Relaxed crystal structures

Sr2ScOsO6 (P21/c), relaxed in r2SCAN:
{"group": "P2_1/n", "cell": {"a": 5.666, "b": 5.643, "c": 7.984, "beta": 90.07}, "sites": [["Sr", "4e", 0.9971, 0.0143, 0.2504], ["Sc", "2c", 0, 0.5, 0], ["Os", "2b", 0.5, 0, 0], ["O", "4e", 0.0516, 0.4949, 0.2576], ["O", "4e", 0.7223, 0.2628, 0.0269], ["O", "4e", 0.2383, 0.2233, 0.9732]]}

Sr2ScRuO6 (P21/c), relaxed in r2SCAN:
{"group": "P2_1/n", "cell": {"a": 5.653, "b": 5.63, "c": 7.961, "beta": 90.1}, "sites": [["Sr", "4e", 0.997, 0.0154, 0.2504], ["Sc", "2c", 0, 0.5, 0], ["Ru", "2b", 0.5, 0, 0], ["O", "4e", 0.0522, 0.4946, 0.2582], ["O", "4e", 0.7206, 0.2634, 0.0272], ["O", "4e", 0.238, 0.2216, 0.9728]]}

Sr2ScRuO6 (P21/m), relaxed in r2SCAN:
{"group": "P2_1/m", "cell": {"a": 5.641, "b": 7.916, "c": 5.685, "beta": 89.91}, "sites": [["Sr", "2e", 0.0166, 0.25, 0.9936], ["Sr", "2e", 0.5135, 0.25, 0.4969], ["Sc", "2b", 0.5, 0, 0], ["Ru", "2c", 0, 0, 0.5], ["O", "2e", 0.4875, 0.25, 0.058], ["O", "2e", 0.9994, 0.25, 0.4362], ["O", "4f", 0.2573, 0.0273, 0.7203], ["O", "4f", 0.7784, 0.0321, 0.7551]]}

Sr2ScOsO6 (P21/m), relaxed in r2SCAN:
{"group": "P2_1/m", "cell": {"a": 5.675, "b": 7.885, "c": 5.708, "beta": 89.79}, "sites": [["Sr", "2e", 0.0192, 0.25, 0.9946], ["Sr", "2e", 0.5129, 0.25, 0.4974], ["Sc", "2b", 0.5, 0, 0], ["Os", "2c", 0, 0, 0.5], ["O", "2e", 0.4804, 0.25, 0.0604], ["O", "2e", 1.0052, 0.25, 0.4399], ["O", "4f", 0.2586, 0.0248, 0.7207], ["O", "4f", 0.7787, 0.0345, 0.7568]]}

Ba2ScOsO6 (I4/mmm), relaxed in r2SCAN:
{"group": "I4/mmm", "cell": {"a": 5.779, "c": 16.265}, "sites": [["Ba", "4c", 0, 0.5, 0], ["Ba", "4d", 0, 0.5, 0.25], ["Os", "4e", 0, 0, 0.1243], ["Sc", "4e", 0, 0, 0.3766], ["O", "2a", 0, 0, 0], ["O", "2b", 0, 0, 0.5], ["O", "4e", 0, 0, 0.2432], ["O", "16m", 0.241, 0.241, 0.1251]]}

Ba2ScOsO6 (P4/mmm), relaxed in r2SCAN:
{"group": "P4/mmm", "cell": {"a": 5.805, "c": 4.033}, "sites": [["Ba", "2e", 0, 0.5, 0.5], ["Os", "1a", 0, 0, 0], ["Sc", "1c", 0.5, 0.5, 0], ["O", "1b", 0, 0, 0.5], ["O", "1d", 0.5, 0.5, 0.5], ["O", "4j", 0.2384, 0.2384, 0]]}

Ba2ScOsO6 (R-3m), relaxed in r2SCAN:
{"group": "R-3m", "cell": {"a": 5.776, "c": 28.336}, "sites": [["Ba", "3a", 0, 0, 0], ["Ba", "3b", 0, 0, 0.5], ["Ba", "6c", 0, 0, 0.2475], ["Os", "6c", 0, 0, 0.3735], ["Sc", "6c", 0, 0, 0.1265], ["O", "9e", 0.5, 0, 0], ["O", "9d", 0.5, 0, 0.5], ["O", "18h", 0.8416, 0.1584, 0.4123]]}

Ba2ScOsO6 (Cmcm), relaxed in r2SCAN:
{"group": "Cmcm", "cell": {"a": 8.191, "b": 11.52, "c": 5.763}, "sites": [["Ba", "8g", 0.2459, 0.3752, 0.25], ["Os", "4c", 0, 0.1227, 0.25], ["Sc", "4c", 0, 0.6225, 0.25], ["O", "4a", 0, 0, 0], ["O", "4b", 0, 0.5, 0], ["O", "8f", 0, 0.2406, 0.4884], ["O", "8g", 0.2403, 0.1246, 0.25]]}

Ca2ScOsO6 (P21/c), relaxed in r2SCAN:
{"group": "P2_1/n", "cell": {"a": 5.449, "b": 5.615, "c": 7.793, "beta": 90.17}, "sites": [["Ca", "4e", 0.9871, 0.0529, 0.2497], ["Sc", "2c", 0, 0.5, 0], ["Os", "2b", 0.5, 0, 0], ["O", "4e", 0.0928, 0.4701, 0.2581], ["O", "4e", 0.6921, 0.2883, 0.0501], ["O", "4e", 0.2095, 0.1962, 0.9524]]}
